Relaxed surfaces of SrNb6O16 (Amm2)

Miller indices refer to the conventional cell with roughly a = 3.9 Å, b = 10.5 Å, c = 15.0 Å. A slab's termination, or an adsorbate's site, needn't be the most stable one. Unless it was free, the lattice is the bulk crystal's, which may come from another functional.

A (011) slab (12 Nb, 32 O and 2 Sr atoms), relaxed in r2SCAN with the first 23 atoms held:
46
Lattice="3.8622 0 0 0 9.0491 0 0 0 32.1819" pbc="T T F"
O 0 2.719 12.033
Nb 1.931 3.062 12.144
Sr 0 0.004 12.305
O 1.931 7.264 12.669
O 1.931 1.381 13.267
O 1.931 4.352 13.467
O 0 6.137 14.235
Nb 1.931 6.173 14.251
O 0 0.684 14.948
Nb 1.931 0.907 15.231
O 1.931 7.892 15.379
O 1.931 2.593 15.987
O 1.931 5.575 16.195
O 1.931 0.349 17.295
O 0 3.929 17.398
Nb 1.931 3.956 17.426
Nb 1.931 7.236 17.355
O 0 7.348 17.433
O 1.931 5.608 18.651
O 1.931 2.847 18.995
Nb 1.931 0.787 19.17
O 0 0.99 19.312
O 1.931 7.925 19.405
O 1.931 2.582 7.667
O 0 0.632 8.447
Nb 1.931 1.074 8.736
O 0 4.137 8.729
O 1.931 6.093 8.804
Nb 1.931 4.175 8.963
O 1.931 2.328 10.121
O 1.931 8.708 10.283
Nb 1.931 6.822 10.602
O 0 6.826 10.827
O 1.931 4.692 10.866
O 0 6.002 20.499
Sr 0 3.317 20.63
Nb 1.931 6.239 20.768
O 1.931 1.298 21.208
O 1.931 4.53 21.64
O 1.931 7.43 22.134
Nb 1.931 0.321 22.807
O 0 0.043 22.985
O 0 3.4 23.077
Nb 1.931 3.594 23.566
O 1.931 1.67 24.083
O 1.931 4.662 24.877

A (010) slab (12 Nb, 32 O and 2 Sr atoms), relaxed in r2SCAN with the first 16 atoms held:
46
Lattice="3.8622 0 0 0 14.8393 0 0 0 24.5702" pbc="T T F"
O 1.931 10.564 10.982
O 1.931 13.585 11.018
O 1.931 4.235 11.232
O 0 2.075 11.473
Nb 1.931 2.42 11.577
O 0 6.139 11.623
Nb 1.931 6.177 11.631
O 1.931 8.232 11.69
O 1.931 0.812 12.88
O 0 13.558 12.947
Nb 1.931 13.596 12.939
Nb 1.931 9.84 12.993
O 0 9.495 13.097
O 1.931 11.655 13.339
O 1.931 3.144 13.588
O 1.931 6.165 13.553
O 0 1.677 7.431
O 0 5.974 7.396
O 1.931 8.079 7.505
O 1.931 3.862 7.735
Nb 1.931 2.136 7.805
Nb 1.931 6.362 7.803
O 1.931 13.705 8.416
O 1.931 10.516 8.475
Nb 1.931 12.152 9.418
O 1.931 1.704 9.601
O 1.931 6.665 9.63
O 0 8.747 9.626
Nb 1.931 9.022 9.701
O 0 12.229 9.711
Sr 0 14.697 9.805
Sr 0 7.277 14.765
O 0 1.327 14.944
Nb 1.931 1.603 14.869
O 0 4.809 14.859
O 1.931 14.085 14.94
O 1.931 9.124 14.97
Nb 1.931 4.732 15.152
O 1.931 3.096 16.095
O 1.931 6.285 16.155
Nb 1.931 9.555 16.765
O 1.931 11.281 16.835
Nb 1.931 13.782 16.767
O 1.931 0.66 17.065
O 0 9.097 17.139
O 0 13.394 17.174

A (031) slab (24 Nb, 64 O and 4 Sr atoms), relaxed in r2SCAN with the first 36 atoms held:
92
Lattice="3.8622 0 0 0 22.8538 0 0 0 28.296" pbc="T T F"
O 1.931 7.479 11.851
Nb 1.931 2.543 12.06
O 0 2.676 12.091
Nb 1.931 11.184 12.138
O 0 10.825 12.162
O 0 18.42 12.262
Nb 1.931 18.732 12.442
O 1.931 20.578 12.516
Nb 1.931 5.632 12.779
O 0 5.873 12.835
O 1.931 12.874 12.887
O 0 14.817 12.937
Nb 1.931 14.856 12.938
O 1.931 16.871 13.346
O 0 22.343 13.329
Nb 1.931 22.379 13.346
Sr 0 8.405 13.424
O 1.931 3.945 13.708
O 1.931 10.041 13.805
O 1.931 1.513 13.869
O 1.931 6.879 14.427
O 1.931 18.982 14.564
O 1.931 15.023 14.965
O 1.931 21.932 15.215
Nb 1.931 16.996 15.424
O 0 2.424 15.526
Nb 1.931 2.784 15.502
O 0 17.129 15.455
O 0 10.019 15.625
Nb 1.931 10.331 15.805
O 1.931 12.177 15.88
Nb 1.931 20.085 16.143
O 0 20.326 16.199
O 1.931 4.473 16.25
O 0 6.416 16.3
Nb 1.931 6.455 16.301
O 1.931 0.952 7.704
O 1.931 12.687 7.874
O 1.931 9.022 8.284
O 0 18.897 8.278
O 0 10.913 8.611
O 1.931 15.776 8.558
O 0 4.008 8.713
Nb 1.931 19.285 8.726
Nb 1.931 10.915 8.859
O 1.931 6.024 9.048
O 1.931 20.979 9.029
Nb 1.931 4.236 9.177
Nb 1.931 14.015 9.165
Nb 1.931 0.445 9.336
O 0 0.059 9.587
O 0 14.1 9.555
Nb 1.931 7.955 9.834
O 0 7.71 9.918
O 1.931 2.371 10.034
Sr 0 16.493 10.027
O 1.931 12.236 10.394
O 1.931 18.462 10.391
O 1.931 9.818 10.607
O 1.931 15.313 11.141
O 1.931 4.52 11.152
O 1.931 0.568 11.684
Sr 0 0.065 16.563
Nb 1.931 14.016 16.638
O 0 13.953 16.838
O 1.931 8.411 16.888
O 1.931 18.428 17.047
O 1.931 1.585 17.108
O 1.931 15.911 17.29
O 1.931 21.363 17.89
O 1.931 10.633 17.96
O 1.931 6.259 18.386
O 1.931 13.419 18.593
O 0 17.389 18.728
O 0 1.554 18.835
O 0 8.526 18.877
Nb 1.931 17.569 18.992
Nb 1.931 1.794 19.09
Nb 1.931 8.522 19.052
Sr 0 14.847 19.322
Nb 1.931 11.622 19.487
Nb 1.931 21.186 19.719
O 1.931 3.482 19.81
O 0 12.051 19.938
O 1.931 19.226 19.903
Nb 1.931 5.55 20.069
O 1.931 16.147 20.136
O 0 21.158 20.089
O 1.931 0.246 20.192
O 1.931 9.965 20.388
O 0 5.34 20.469
O 1.931 7.35 20.637

A (001) slab (12 Nb, 32 O and 2 Sr atoms), relaxed in r2SCAN with the first 22 atoms held:
46
Lattice="3.8622 0 0 0 10.3605 0 0 0 30.0967" pbc="T T F"
O 0 1.928 12.154
Nb 1.931 1.936 12.192
O 1.931 3.858 12.181
O 1.931 6.503 12.181
O 0 8.432 12.154
Nb 1.931 8.424 12.192
O 1.931 0 12.815
Sr 0 5.18 13.44
O 1.931 1.995 14.248
O 1.931 8.365 14.248
Nb 1.931 0 14.841
O 0 0 14.977
O 1.931 5.18 15.12
O 0 3.402 15.511
O 0 6.958 15.511
Nb 1.931 3.298 15.855
Nb 1.931 7.063 15.855
O 1.931 1.287 16.58
O 1.931 9.074 16.58
O 1.931 3.644 17.67
O 1.931 6.717 17.67
Nb 1.931 0 18.012
O 1.931 0 7.934
O 0 2.017 8.127
O 0 8.343 8.127
Nb 1.931 1.825 8.581
Nb 1.931 8.536 8.581
O 1.931 3.762 9.147
O 1.931 6.599 9.147
O 1.931 1.337 10.328
Nb 1.931 5.18 10.343
O 1.931 9.024 10.328
O 0 5.18 10.755
O 0 0 18.292
O 0 3.106 19.597
Nb 1.931 3.204 19.579
Nb 1.931 7.156 19.579
O 0 7.255 19.597
O 1.931 1.259 19.699
O 1.931 9.102 19.699
O 1.931 5.18 20.092
Sr 0 0 20.66
O 1.931 3.329 21.627
O 1.931 7.032 21.627
Nb 1.931 5.18 22.073
O 0 5.18 22.676
